Relaxed structures from a DFT study of Cl at the asymmetric 52.2° grain boundary (3 -4 0)/(2 -11 10) (Σ75) in fcc Ir

They can include metastable forms and reference structures, such as a clean host or a free molecule. Learned potentials proposed many of the starting structures, and made any amorphous part.

A form of the boundary (Cl8Ir239), relaxed in r2SCAN:
247
Lattice="9.8028 0 0.006 2.2622 11.3109 -0.0019 0.4363 2.9731 32.8233" pbc="T T T"
Ir 8.485 0.261 0.188
Ir 9.235 4.038 0.175
Ir 9.994 7.803 0.227
Ir 5.84 0.787 0.551
Ir 6.593 4.56 0.558
Ir 7.351 8.33 0.594
Ir 3.189 1.325 0.943
Ir 3.946 5.096 0.943
Ir 4.712 8.862 0.972
Ir 0.56 1.848 1.35
Ir 1.297 5.614 1.336
Ir 2.066 9.388 1.347
Ir 7.725 2.373 1.706
Ir 8.464 6.151 1.728
Ir 9.235 9.913 1.743
Ir 5.073 2.882 2.071
Ir 5.857 6.67 2.134
Ir 6.596 10.447 2.114
Ir 2.452 3.441 2.448
Ir 3.217 7.195 2.497
Ir 3.931 10.958 2.503
Ir 9.614 3.993 2.877
Ir 10.365 7.724 2.897
Ir 11.112 11.488 2.924
Ir 6.242 0.72 3.231
Ir 6.962 4.484 3.241
Ir 7.73 8.256 3.331
Ir 3.548 1.253 3.62
Ir 4.36 5.003 3.597
Ir 5.114 8.806 3.693
Ir 0.925 1.82 4.02
Ir 1.722 5.575 4
Ir 2.462 9.283 4.07
Ir 8.131 2.35 4.311
Ir 8.838 6.072 4.432
Ir 9.611 9.804 4.397
Ir 5.468 2.825 4.72
Ir 6.961 10.363 4.813
Ir 6.221 6.592 4.888
Ir 2.816 3.393 5.051
Ir 3.638 7.083 5.116
Ir 4.4 10.83 5.186
Ir 10.057 3.973 5.566
Ir 10.648 7.656 5.571
Ir 7.391 4.343 5.916
Ir 8.082 8.133 6.128
Cl 5.389 0.903 6.19
Cl 0.573 0.867 6.272
Ir 4.726 4.878 6.273
Cl 10.14 10.855 6.387
Ir 5.394 8.728 6.453
Ir 2.156 5.531 6.722
Ir 2.714 8.473 7.021
Ir 9.257 5.949 7.074
Cl 7.563 2.445 7.427
Ir 3.243 2.939 7.401
Ir 5.844 11.402 7.404
Ir 6.629 6.218 7.596
Ir 10.05 9.179 7.926
Ir 0.903 3.918 8.261
Ir 1.373 1.277 8.414
Ir 4.052 9.926 8.538
Ir 4.389 7.205 8.576
Ir 4.818 4.487 8.793
Ir 5.088 1.812 8.958
Ir 8.198 7.747 9.009
Ir 7.768 10.416 9.031
Ir 8.498 5.051 9.317
Ir 8.869 2.369 9.399
Ir 11.538 10.957 9.516
Ir 2.084 8.274 9.577
Ir 2.469 5.629 9.671
Ir 2.851 2.944 9.954
Ir 5.54 11.542 10.041
Ir 5.912 8.827 10.138
Ir 6.251 6.17 10.255
Ir 6.625 3.479 10.426
Ir 9.277 12.077 10.498
Ir 9.661 9.406 10.582
Ir 10.044 6.711 10.761
Ir 10.405 4.04 10.896
Ir 0.948 1.341 11.025
Ir 3.978 7.263 11.245
Ir 3.632 9.953 11.154
Ir 4.359 4.594 11.445
Ir 4.753 1.896 11.581
Ir 7.39 10.495 11.665
Ir 7.776 7.823 11.777
Ir 8.145 5.139 11.949
Ir 8.498 2.432 12.047
Ir 11.164 11.056 12.184
Ir 1.732 8.358 12.305
Ir 2.093 5.687 12.423
Ir 2.479 3.003 12.609
Ir 5.107 11.605 12.702
Ir 5.491 8.918 12.82
Ir 5.886 6.241 12.96
Ir 6.246 3.551 13.094
Ir 8.897 12.164 13.216
Ir 9.283 9.471 13.319
Ir 9.652 6.789 13.468
Ir 10.026 4.101 13.603
Ir 0.606 1.405 13.731
Ir 3.244 10.028 13.854
Ir 3.619 7.334 13.959
Ir 3.993 4.655 14.129
Ir 4.367 1.957 14.238
Ir 7.018 10.574 14.343
Ir 7.394 7.89 14.482
Ir 7.764 5.206 14.627
Ir 8.149 2.517 14.739
Ir 10.787 11.128 14.856
Ir 11.168 8.446 15.004
Ir 1.743 5.759 15.131
Ir 2.109 3.067 15.27
Ir 4.761 11.692 15.394
Ir 5.133 8.994 15.496
Ir 5.499 6.311 15.65
Ir 5.889 3.621 15.769
Ir 8.522 12.236 15.878
Ir 8.899 9.549 16.018
Ir 9.282 6.86 16.145
Ir 9.646 4.171 16.283
Ir 2.49 12.793 16.41
Ir 2.875 10.104 16.541
Ir 3.239 7.415 16.679
Ir 3.623 4.725 16.806
Ir 4 2.038 16.946
Ir 6.632 10.653 17.055
Ir 7.022 7.963 17.174
Ir 7.388 5.281 17.328
Ir 7.761 2.583 17.43
Ir 10.413 11.207 17.554
Ir 10.779 8.516 17.693
Ir 1.354 5.828 17.82
Ir 1.735 3.146 17.968
Ir 4.372 11.758 18.085
Ir 4.758 9.068 18.197
Ir 5.127 6.385 18.342
Ir 5.503 3.7 18.481
Ir 8.154 12.317 18.586
Ir 8.529 9.62 18.695
Ir 8.902 6.94 18.864
Ir 9.277 4.246 18.97
Ir 11.916 12.869 19.093
Ir 2.495 10.174 19.221
Ir 2.869 7.485 19.356
Ir 3.238 4.803 19.504
Ir 3.624 2.111 19.608
Ir 6.275 10.724 19.73
Ir 6.636 8.034 19.864
Ir 7.03 5.357 20.004
Ir 7.414 2.67 20.122
Ir 10.042 11.272 20.215
Ir 10.429 8.588 20.4
Ir 10.79 5.917 20.519
Ir 1.358 3.218 20.64
Ir 4.023 11.843 20.777
Ir 4.376 9.135 20.875
Ir 4.745 6.452 21.047
Ir 5.131 3.779 21.159
Ir 7.768 12.379 21.243
Ir 8.162 9.681 21.379
Ir 8.544 7.011 21.579
Ir 8.889 4.322 21.67
Ir 11.573 12.934 21.799
Ir 2.116 10.235 21.928
Ir 2.477 7.563 22.063
Ir 2.86 4.868 22.241
Ir 3.244 2.198 22.326
Ir 5.897 10.795 22.398
Ir 6.271 8.105 22.569
Ir 6.609 5.447 22.686
Ir 6.981 2.733 22.783
Ir 9.671 11.33 22.87
Ir 10.437 6.001 23.247
Ir 10.053 8.645 23.153
Ir 0.983 3.317 23.308
Ir 3.652 11.906 23.425
Ir 4.023 9.223 23.507
Ir 4.753 3.858 23.792
Ir 4.324 6.528 23.815
Ir 7.434 12.463 23.866
Ir 7.703 9.788 24.031
Ir 8.133 7.07 24.248
Ir 8.469 4.349 24.286
Ir 11.148 12.997 24.409
Ir 11.618 10.357 24.563
Ir 2.471 5.096 24.898
Ir 5.892 8.057 25.228
Ir 6.678 2.872 25.42
Ir 9.279 11.335 25.423
Cl 4.958 11.83 25.396
Ir 9.807 5.802 25.803
Ir 3.265 8.326 25.75
Ir 10.365 8.743 26.102
Cl 2.381 3.419 26.437
Ir 7.127 5.547 26.371
Ir 7.795 9.396 26.55
Cl 7.133 13.372 26.634
Cl 11.949 13.407 26.552
Ir 4.439 6.142 26.695
Ir 5.13 9.932 26.908
Ir 1.873 6.619 27.253
Ir 2.465 10.302 27.258
Ir 8.122 3.445 27.637
Ir 8.884 7.192 27.708
Ir 9.705 10.881 27.772
Ir 6.3 7.683 27.936
Ir 5.56 3.912 28.011
Ir 7.054 11.45 28.104
Ir 2.91 4.47 28.427
Ir 3.683 8.203 28.391
Ir 4.39 11.924 28.513
Ir 10.059 4.992 28.754
Ir 10.799 8.699 28.824
Ir 11.596 12.455 28.804
Ir 7.408 5.468 29.131
Ir 8.162 9.272 29.227
Ir 8.973 13.021 29.204
Ir 4.792 6.019 29.493
Ir 5.559 9.79 29.583
Ir 6.279 13.555 29.593
Ir 1.41 2.786 29.9
Ir 2.156 6.551 29.927
Ir 2.908 10.282 29.947
Ir 8.59 3.316 30.321
Ir 9.304 7.079 30.327
Ir 10.069 10.834 30.376
Ir 5.926 3.827 30.71
Ir 6.664 7.605 30.69
Ir 7.449 11.393 30.752
Ir 3.286 4.362 31.081
Ir 4.057 8.123 31.096
Ir 4.797 11.901 31.118
Ir 10.455 4.887 31.477
Ir 11.224 8.661 31.488
Ir 11.961 12.426 31.474
Ir 7.809 5.412 31.852
Ir 8.575 9.178 31.881
Ir 9.332 12.95 31.881
Ir 5.17 5.945 32.23
Ir 5.928 9.715 32.266
Ir 6.682 13.487 32.273
Ir 2.528 6.471 32.597
Ir 3.286 10.237 32.649
Ir 4.036 14.013 32.636

A form of the boundary (Cl8Ir239), relaxed in r2SCAN:
247
Lattice="9.8028 0 0.0063 2.2622 11.3109 -0.0046 0.4817 2.9144 32.7866" pbc="T T T"
Ir 8.481 0.26 0.193
Ir 9.231 4.031 0.177
Ir 9.995 7.807 0.228
Ir 5.837 0.79 0.558
Ir 6.592 4.558 0.561
Ir 7.352 8.332 0.585
Ir 3.196 1.322 0.949
Ir 3.946 5.092 0.943
Ir 4.715 8.869 0.959
Ir 1.301 5.612 1.33
Ir 2.067 9.395 1.347
Ir 0.561 1.846 1.351
Ir 7.722 2.369 1.717
Ir 8.468 6.152 1.72
Ir 9.231 9.92 1.742
Ir 5.076 2.876 2.093
Ir 5.858 6.666 2.121
Ir 6.597 10.451 2.126
Ir 2.453 3.433 2.444
Ir 3.222 7.201 2.492
Ir 3.931 10.967 2.497
Ir 9.618 3.989 2.878
Ir 10.364 7.73 2.893
Ir 11.103 11.489 2.929
Ir 6.969 4.489 3.234
Ir 6.224 0.715 3.288
Ir 7.725 8.249 3.309
Ir 4.36 5.008 3.593
Ir 3.578 1.242 3.664
Ir 5.092 8.789 3.659
Ir 0.93 1.815 4.028
Ir 1.722 5.576 3.989
Ir 2.451 9.293 4.062
Ir 8.128 2.347 4.313
Ir 8.85 6.082 4.417
Ir 9.586 9.81 4.397
Ir 5.484 2.853 4.745
Ir 6.925 10.304 4.826
Ir 6.226 6.588 4.877
Ir 2.825 3.394 5.04
Ir 3.631 7.086 5.097
Ir 4.401 10.815 5.165
Ir 10.094 3.997 5.556
Ir 10.652 7.664 5.56
Ir 7.414 4.38 5.896
Ir 8.083 8.137 6.108
Cl 0.574 0.814 6.268
Ir 4.724 4.916 6.279
Ir 5.395 8.715 6.436
Cl 10.048 10.867 6.394
Cl 5.441 1.298 6.548
Ir 2.163 5.569 6.748
Ir 2.717 8.452 7.017
Ir 9.273 5.961 7.068
Cl 7.896 2.457 7.275
Ir 5.898 11.288 7.324
Ir 3.214 2.97 7.387
Ir 6.654 6.201 7.597
Ir 10.065 9.163 7.913
Ir 0.944 3.899 8.259
Ir 1.418 1.239 8.394
Ir 4.399 7.158 8.55
Ir 4.08 9.889 8.521
Ir 4.844 4.453 8.78
Ir 5.082 1.765 8.919
Ir 8.227 7.716 9.005
Ir 7.787 10.364 9.009
Ir 8.52 5.026 9.302
Ir 8.909 2.346 9.383
Ir 11.563 10.925 9.498
Ir 2.105 8.248 9.569
Ir 2.49 5.605 9.66
Ir 2.868 2.907 9.948
Ir 5.554 11.494 10.023
Ir 5.93 8.793 10.122
Ir 6.267 6.137 10.245
Ir 6.652 3.433 10.376
Ir 9.302 12.046 10.462
Ir 9.687 9.377 10.574
Ir 10.066 6.681 10.748
Ir 10.426 4.012 10.888
Ir 0.978 1.305 11.013
Ir 3.655 9.919 11.138
Ir 4 7.23 11.229
Ir 4.387 4.56 11.428
Ir 4.783 1.861 11.532
Ir 7.417 10.462 11.644
Ir 7.798 7.789 11.76
Ir 8.166 5.103 11.931
Ir 8.521 2.396 12.019
Ir 11.185 11.025 12.165
Ir 1.755 8.326 12.291
Ir 2.118 5.654 12.408
Ir 2.508 2.969 12.596
Ir 5.136 11.574 12.682
Ir 5.517 8.886 12.804
Ir 5.908 6.206 12.945
Ir 6.268 3.513 13.068
Ir 8.917 12.132 13.195
Ir 9.305 9.438 13.305
Ir 9.675 6.754 13.451
Ir 10.049 4.065 13.585
Ir 0.628 1.372 13.712
Ir 3.267 9.996 13.836
Ir 3.643 7.301 13.942
Ir 4.017 4.62 14.111
Ir 4.391 1.927 14.23
Ir 7.04 10.543 14.327
Ir 7.417 7.857 14.466
Ir 7.788 5.172 14.608
Ir 8.173 2.482 14.719
Ir 10.81 11.096 14.837
Ir 11.191 8.413 14.984
Ir 1.766 5.724 15.115
Ir 2.131 3.034 15.251
Ir 4.784 11.658 15.371
Ir 5.156 8.961 15.477
Ir 5.523 6.278 15.632
Ir 5.914 3.587 15.748
Ir 8.547 12.204 15.857
Ir 8.923 9.516 16
Ir 9.305 6.826 16.128
Ir 9.67 4.137 16.266
Ir 2.514 12.759 16.389
Ir 2.898 10.071 16.522
Ir 3.262 7.382 16.66
Ir 3.645 4.691 16.788
Ir 4.021 2.004 16.931
Ir 6.653 10.621 17.04
Ir 7.045 7.93 17.156
Ir 7.411 5.247 17.311
Ir 7.784 2.55 17.416
Ir 10.437 11.174 17.536
Ir 10.802 8.484 17.673
Ir 1.376 5.795 17.803
Ir 1.757 3.112 17.951
Ir 4.395 11.726 18.069
Ir 4.78 9.036 18.18
Ir 5.151 6.351 18.322
Ir 5.528 3.665 18.461
Ir 8.177 12.281 18.558
Ir 8.55 9.588 18.676
Ir 8.925 6.907 18.846
Ir 9.3 4.212 18.952
Ir 11.94 12.836 19.076
Ir 2.518 10.143 19.203
Ir 2.893 7.454 19.337
Ir 3.263 4.77 19.483
Ir 3.651 2.076 19.593
Ir 6.299 10.695 19.719
Ir 6.66 8.002 19.843
Ir 7.051 5.322 19.984
Ir 7.432 2.634 20.106
Ir 10.06 11.239 20.191
Ir 10.45 8.554 20.38
Ir 10.813 5.881 20.497
Ir 1.383 3.183 20.623
Ir 4.047 11.812 20.768
Ir 4.402 9.105 20.857
Ir 4.77 6.418 21.028
Ir 5.151 3.745 21.144
Ir 7.784 12.347 21.255
Ir 8.181 9.648 21.36
Ir 8.913 4.289 21.65
Ir 8.568 6.978 21.559
Ir 11.589 12.903 21.775
Ir 2.142 10.196 21.9
Ir 2.501 7.527 22.04
Ir 2.88 4.831 22.214
Ir 3.265 2.162 22.326
Ir 5.915 10.775 22.412
Ir 6.3 8.071 22.542
Ir 6.638 5.415 22.666
Ir 7.013 2.714 22.765
Ir 9.699 11.301 22.84
Ir 10.078 8.603 23.128
Ir 10.463 5.96 23.219
Ir 1.004 3.283 23.29
Ir 3.658 11.862 23.405
Ir 4.048 9.182 23.486
Ir 4.781 3.844 23.778
Ir 4.341 6.492 23.783
Ir 7.485 12.443 23.869
Ir 7.724 9.755 24.007
Ir 8.168 7.05 24.238
Ir 8.488 4.319 24.267
Ir 11.15 12.969 24.394
Ir 11.624 10.309 24.529
Ir 2.503 5.045 24.875
Ir 5.913 8.007 25.191
Ir 9.354 11.238 25.401
Ir 6.67 2.92 25.464
Cl 4.671 11.751 25.512
Ir 3.295 8.246 25.72
Ir 9.851 5.756 25.77
Ir 10.405 8.639 26.04
Cl 7.127 12.91 26.24
Cl 2.52 3.341 26.394
Ir 7.173 5.493 26.352
Ir 7.844 9.292 26.509
Cl 11.993 13.394 26.52
Ir 4.484 6.071 26.679
Ir 5.154 9.828 26.892
Ir 1.916 6.544 27.228
Ir 2.474 10.211 27.232
Ir 8.167 3.393 27.623
Ir 8.936 7.122 27.691
Ir 9.742 10.814 27.747
Ir 6.342 7.62 27.911
Ir 5.643 3.904 27.962
Ir 7.084 11.355 28.043
Ir 2.982 4.398 28.391
Ir 3.717 8.126 28.371
Ir 4.44 11.861 28.475
Ir 10.117 4.915 28.726
Ir 10.846 8.632 28.799
Ir 11.638 12.393 28.76
Ir 7.476 5.419 29.129
Ir 8.989 12.966 29.124
Ir 8.208 9.2 29.194
Ir 4.843 5.959 29.478
Ir 6.344 13.493 29.5
Ir 5.599 9.719 29.554
Ir 1.464 2.719 29.859
Ir 2.204 6.478 29.894
Ir 2.95 10.219 29.91
Ir 8.636 3.241 30.291
Ir 9.345 7.007 30.296
Ir 10.115 10.775 30.344
Ir 5.97 3.757 30.662
Ir 6.71 7.542 30.667
Ir 7.492 11.332 30.695
Ir 3.337 4.288 31.046
Ir 4.1 8.056 31.068
Ir 4.846 11.839 31.071
Ir 10.501 4.813 31.441
Ir 12.007 12.362 31.436
Ir 11.267 8.596 31.458
Ir 7.853 5.339 31.829
Ir 8.621 9.116 31.845
Ir 9.372 12.886 31.838
Ir 5.216 5.876 32.203
Ir 5.975 9.65 32.227
Ir 6.73 13.418 32.23
Ir 2.572 6.401 32.56
Ir 3.337 10.177 32.611
Ir 4.086 13.948 32.595

A form of the boundary (Cl8Ir239), relaxed in r2SCAN:
247
Lattice="9.8028 0 0.0032 2.2622 11.3109 -0.0089 4.9894 -1.4364 32.8342" pbc="T T T"
Ir 8.479 0.265 0.192
Ir 9.237 4.032 0.194
Ir 9.996 7.805 0.187
Ir 6.59 4.555 0.542
Ir 5.835 0.796 0.584
Ir 7.361 8.338 0.569
Ir 3.955 5.093 0.948
Ir 4.712 8.864 0.947
Ir 3.203 1.313 0.952
Ir 10.361 1.831 1.329
Ir 11.116 5.62 1.347
Ir 11.877 9.399 1.354
Ir 7.71 2.359 1.723
Ir 8.477 6.174 1.711
Ir 9.237 9.919 1.733
Ir 5.092 2.9 2.133
Ir 5.831 6.681 2.093
Ir 6.59 10.436 2.132
Ir 2.439 3.429 2.478
Ir 3.198 7.218 2.475
Ir 3.963 10.962 2.515
Ir 9.599 3.939 2.832
Ir 8.838 0.195 2.91
Ir 10.377 7.737 2.904
Ir 6.974 4.503 3.204
Ir 6.195 0.699 3.307
Ir 7.739 8.267 3.271
Ir 4.349 5.038 3.621
Ir 3.589 1.238 3.679
Ir 5.097 8.777 3.675
Ir 10.781 1.754 4.007
Ir 11.483 5.535 4.004
Ir 12.261 9.327 4.102
Ir 8.055 2.305 4.373
Ir 8.88 6.081 4.369
Ir 9.629 9.867 4.515
Ir 5.47 2.899 4.778
Ir 6.242 6.583 4.77
Ir 7.022 10.335 4.886
Ir 2.852 3.402 5.085
Ir 3.563 7.094 5.125
Ir 4.355 10.866 5.181
Ir 9.965 3.853 5.462
Ir 9.216 0.105 5.582
Ir 10.773 7.688 5.614
Ir 7.384 4.44 5.84
Ir 8.133 8.157 5.894
Ir 4.739 5 6.311
Ir 5.437 8.592 6.382
Ir 6.723 0.137 6.593
Ir 11.846 5.365 6.669
Ir 12.655 9.253 6.791
Cl 9.865 1.998 6.921
Cl 2.654 0.858 7.027
Cl 5.295 1.972 6.961
Ir 9.352 5.952 6.968
Ir 3.792 6.934 7.648
Ir 7.189 9.821 7.818
Ir 7.321 7.105 8.068
Ir 7.728 4.415 8.266
Ir 10.817 10.389 8.267
Ir 8.135 1.713 8.371
Cl 2.099 3.722 8.398
Ir 11.118 7.585 8.356
Ir 4.775 10.866 8.889
Ir 5.43 5.455 9.012
Ir 5.235 8.302 9.107
Ir 6.282 0.149 9.339
Ir 5.874 2.814 9.289
Ir 8.946 8.765 9.458
Ir 9.282 6.065 9.632
Ir 9.646 3.414 9.841
Ir 10.051 0.68 9.911
Ir 12.646 9.316 9.904
Ir 3.25 6.628 10.16
Ir 3.597 3.931 10.281
Ir 3.986 1.244 10.412
Ir 6.686 9.944 10.527
Ir 7.025 7.205 10.694
Ir 7.376 4.493 10.836
Ir 7.795 1.818 10.958
Ir 10.424 10.408 10.994
Ir 10.796 7.719 11.105
Ir 11.17 5.069 11.32
Ir 11.533 2.353 11.408
Ir 2.103 -0.32 11.511
Ir 4.778 8.294 11.711
Ir 5.125 5.598 11.78
Ir 5.475 2.917 11.91
Ir 5.913 0.247 12.051
Ir 8.536 8.85 12.165
Ir 8.894 6.155 12.321
Ir 9.289 3.475 12.483
Ir 9.659 0.775 12.579
Ir 12.29 9.399 12.669
Ir 12.682 6.722 12.85
Ir 3.242 4.022 12.957
Ir 3.627 1.324 13.083
Ir 6.266 9.947 13.214
Ir 6.637 7.254 13.362
Ir 7.009 4.576 13.505
Ir 7.387 1.885 13.616
Ir 10.02 10.504 13.708
Ir 10.418 7.814 13.837
Ir 10.801 5.132 13.996
Ir 11.17 2.437 14.115
Ir 11.55 -0.261 14.231
Ir 4.383 8.377 14.383
Ir 4.761 5.684 14.496
Ir 5.141 2.983 14.619
Ir 5.52 0.297 14.765
Ir 8.158 8.919 14.866
Ir 8.525 6.235 15.004
Ir 8.904 3.542 15.141
Ir 9.287 0.846 15.255
Ir 11.924 9.471 15.372
Ir 12.31 6.792 15.527
Ir 12.687 4.092 15.642
Ir 3.255 1.396 15.752
Ir 5.901 10.029 15.912
Ir 6.269 7.34 16.051
Ir 6.641 4.643 16.176
Ir 7.031 1.958 16.309
Ir 9.664 10.579 16.41
Ir 10.034 7.889 16.525
Ir 10.424 5.204 16.659
Ir 10.796 2.506 16.784
Ir 11.165 -0.183 16.922
Ir 13.81 8.451 17.083
Ir 4.378 5.754 17.192
Ir 4.755 3.055 17.308
Ir 5.141 0.375 17.462
Ir 7.779 9 17.58
Ir 8.162 6.305 17.694
Ir 8.54 3.611 17.831
Ir 8.907 0.928 17.969
Ir 11.545 9.549 18.07
Ir 11.924 6.864 18.215
Ir 12.304 4.163 18.338
Ir 12.683 1.47 18.452
Ir 5.515 10.107 18.603
Ir 5.896 7.41 18.72
Ir 6.264 4.714 18.839
Ir 6.647 2.032 18.998
Ir 7.045 -0.658 19.127
Ir 9.678 7.961 19.218
Ir 10.056 5.27 19.329
Ir 10.429 2.592 19.472
Ir 10.799 -0.1 19.62
Ir 13.438 8.523 19.752
Ir 13.823 5.825 19.877
Ir 4.384 3.124 19.985
Ir 4.776 0.447 20.166
Ir 7.406 9.071 20.255
Ir 7.776 6.372 20.351
Ir 8.171 3.692 20.514
Ir 8.529 0.997 20.669
Ir 11.152 9.599 20.783
Ir 11.591 6.929 20.924
Ir 12.288 1.552 21.123
Ir 11.94 4.248 21.055
Ir 14.963 10.167 21.324
Ir 5.532 7.493 21.427
Ir 5.896 4.778 21.515
Ir 6.27 2.127 21.729
Ir 6.641 -0.562 21.84
Ir 9.271 8.028 21.877
Ir 9.69 5.354 21.999
Ir 10.041 2.642 22.14
Ir 10.379 -0.098 22.308
Ir 13.079 8.602 22.423
Ir 13.468 5.916 22.554
Ir 13.815 3.218 22.675
Ir 4.419 0.53 22.93
Ir 7.015 9.166 22.924
Ir 7.419 6.433 22.993
Ir 7.783 3.781 23.202
Ir 8.119 1.081 23.377
Ir 11.191 7.032 23.545
Ir 10.783 9.698 23.495
Ir 11.83 1.544 23.727
Ir 11.635 4.391 23.822
Ir 12.29 -1.019 23.946
Cl 5.164 6.124 24.433
Ir 5.947 2.262 24.478
Ir 8.93 8.133 24.464
Ir 6.249 -0.542 24.568
Ir 9.337 5.431 24.568
Ir 9.744 2.741 24.766
Ir 9.876 0.025 25.016
Ir 13.273 2.912 25.187
Cl 14.412 8.989 25.807
Ir 7.714 3.894 25.866
Cl 7.2 7.849 25.914
Cl 11.77 7.874 25.873
Ir 4.411 0.594 26.044
Ir 5.22 4.482 26.165
Ir 10.343 9.71 26.241
Ir 11.628 1.254 26.452
Ir 12.327 4.846 26.524
Ir 8.933 1.689 26.941
Ir 9.681 5.406 26.995
Ir 6.292 2.158 27.221
Ir 7.849 9.741 27.252
Ir 7.1 5.993 27.373
Ir 12.71 -1.02 27.654
Ir 13.502 2.752 27.709
Ir 14.213 6.445 27.749
Ir 10.043 -0.489 27.949
Ir 10.824 3.263 28.064
Ir 11.595 6.947 28.056
Ir 7.436 -0.021 28.319
Ir 8.186 3.766 28.465
Ir 9.01 7.541 28.461
Ir 4.805 0.519 28.732
Ir 5.582 4.311 28.831
Ir 6.284 8.093 28.827
Ir 11.968 1.069 29.16
Ir 12.716 4.809 29.213
Ir 13.476 8.608 29.155
Ir 10.87 9.147 29.527
Ir 9.327 1.58 29.563
Ir 10.091 5.344 29.63
Ir 6.688 2.109 29.931
Ir 8.227 9.651 29.924
Ir 7.466 5.908 30.002
Ir 13.102 -1.116 30.32
Ir 13.867 2.628 30.36
Ir 14.626 6.418 30.357
Ir 10.475 -0.59 30.702
Ir 11.234 3.166 30.741
Ir 11.974 6.947 30.701
Ir 7.828 -0.072 31.101
Ir 8.588 3.673 31.124
Ir 9.356 7.488 31.112
Ir 5.188 0.448 31.481
Ir 5.949 4.227 31.487
Ir 6.704 8.015 31.505
Ir 12.353 0.982 31.888
Ir 13.11 4.753 31.887
Ir 13.862 8.533 31.883
Ir 9.705 1.508 32.265
Ir 10.475 5.291 32.292
Ir 11.23 9.05 32.251
Ir 7.069 2.042 32.647
Ir 7.828 5.815 32.64
Ir 8.586 9.581 32.643

The guest in the perfect crystal (ClIr144), relaxed in r2SCAN:
145
Lattice="14.1274 0 0 0.2616 14.1249 0 6.5404 -7.186 10.255" pbc="T T T"
Ir 14.127 0.001 0.003
Ir 9.158 12.655 0.148
Ir 11.771 13.387 0.075
Ir 6.545 11.925 0.216
Ir 3.925 11.185 0.286
Ir 12.827 9.717 0.432
Ir 1.309 10.45 0.361
Ir 10.207 8.981 0.49
Ir 7.602 8.255 0.573
Ir 2.356 6.784 0.719
Ir 5.008 7.61 0.696
Ir 13.787 6.102 0.84
Ir 8.635 4.553 0.932
Ir 11.23 5.294 0.859
Ir 6.029 3.817 1.015
Ir 12.282 1.601 1.217
Ir 14.893 2.335 1.154
Ir 9.679 0.865 1.285
Ir 4.446 -0.612 1.429
Ir 7.071 0.124 1.364
Ir 3.464 2.881 1.422
Ir 2.089 12.771 1.504
Ir 10.991 11.317 1.645
Ir 13.604 12.049 1.568
Ir 8.372 10.588 1.713
Ir 5.77 9.879 1.797
Ir 14.649 8.375 1.93
Ir 3.142 9.116 1.859
Ir 12.008 7.655 2.003
Ir 6.808 6.162 2.142
Ir 9.416 6.902 2.065
Ir 4.199 5.429 2.227
Ir 15.688 4.683 2.294
Ir 10.456 3.209 2.425
Ir 13.075 3.948 2.354
Ir 7.856 2.466 2.504
Ir 5.315 1.674 2.635
Ir 14.119 0.255 2.714
Ir 2.575 0.901 2.705
Ir 11.513 -0.475 2.781
Ir 6.283 -1.936 2.935
Ir 8.897 -1.208 2.856
Ir 3.924 11.44 2.998
Ir 12.824 9.971 3.134
Ir 15.437 10.703 3.068
Ir 10.19 9.242 3.174
Ir 7.585 8.502 3.277
Ir 2.359 7.023 3.419
Ir 4.975 7.771 3.358
Ir 13.865 6.293 3.49
Ir 8.635 4.81 3.63
Ir 11.246 5.547 3.556
Ir 6.024 4.077 3.709
Ir 14.906 2.604 3.848
Ir 12.294 1.865 3.917
Ir 3.411 3.351 3.896
Ir 9.681 1.124 3.988
Ir 4.447 -0.355 4.148
Ir 7.091 0.373 4.087
Ir 15.946 -1.109 4.23
Ir 10.729 -2.553 4.338
Ir 13.339 -1.815 4.274
Ir 8.365 10.84 4.413
Ir 5.752 10.101 4.49
Ir 14.657 8.627 4.627
Ir 17.268 9.361 4.563
Ir 12.041 7.883 4.685
Ir 6.802 6.417 4.841
Ir 9.414 7.143 4.754
Ir 4.192 5.682 4.928
Ir 13.089 4.22 5.044
Ir 15.711 4.938 4.987
Ir 10.466 3.467 5.122
Ir 7.851 2.718 5.2
Ir 5.242 1.993 5.292
Ir 14.126 0.528 5.415
Ir 16.728 1.265 5.353
Ir 11.517 -0.204 5.478
Ir 6.273 -1.687 5.626
Ir 8.908 -0.958 5.573
Ir 17.782 -2.429 5.703
Ir 12.565 -3.898 5.836
Ir 15.17 -3.174 5.779
Ir 10.203 9.483 5.793
Ir 7.581 8.753 5.978
Ir 16.486 7.283 6.127
Ir 4.969 8.016 6.054
Ir 13.894 6.526 6.175
Ir 8.624 5.04 6.316
Ir 11.252 5.795 6.253
Ir 6.022 4.338 6.415
Ir 17.53 3.602 6.52
Ir 12.311 2.163 6.6
Ir 14.91 2.873 6.551
Ir 9.685 1.401 6.69
Ir 18.547 -0.063 6.826
Ir 7.065 0.661 6.768
Ir 15.954 -0.817 6.905
Ir 10.742 -2.292 7.038
Ir 13.349 -1.553 6.976
Ir 8.1 -3.035 7.111
Ir 5.489 -3.765 7.191
Ir 16.999 -4.507 7.267
Ir 14.657 8.874 7.332
Ir 9.378 7.307 7.425
Ir 12.117 8.077 7.355
Ir 6.795 6.669 7.546
Ir 18.316 5.941 7.625
Ir 15.699 5.205 7.695
Ir 10.468 3.734 7.832
Ir 13.084 4.472 7.757
Ir 7.852 2.997 7.907
Ir 16.746 1.535 8.048
Ir 5.238 2.27 7.985
Ir 11.549 0.148 8.12
Ir 14.144 0.804 8.114
Ir 10.004 -4.632 8.313
Ir 6.201 -1.364 8.263
Ir 8.899 -0.667 8.263
Ir 17.772 -2.157 8.398
Ir 12.571 -3.635 8.535
Ir 15.176 -2.899 8.474
Ir 7.306 -5.117 8.679
Ir 18.821 -5.849 8.76
Ir 16.48 7.542 8.836
Ir 13.871 6.8 8.906
Ir 8.63 5.322 9.041
Ir 11.248 6.066 8.971
Ir 20.144 4.601 9.123
Ir 17.532 3.868 9.205
Ir 12.307 2.418 9.33
Ir 14.918 3.138 9.259
Ir 9.684 1.666 9.403
Ir 18.578 0.205 9.539
Ir 7.071 0.927 9.474
Ir 15.991 -0.534 9.611
Ir 10.986 -1.711 9.73
Ir 13.463 -1.259 9.684
Ir 7.722 -2.631 9.818
Ir 19.499 -3.541 9.905
Cl 9.68 -3.315 9.883
Ir 14.367 -4.981 10.046
Ir 16.962 -4.25 9.974
Ir 11.773 -5.735 10.121
Ir 9.155 -6.472 10.187
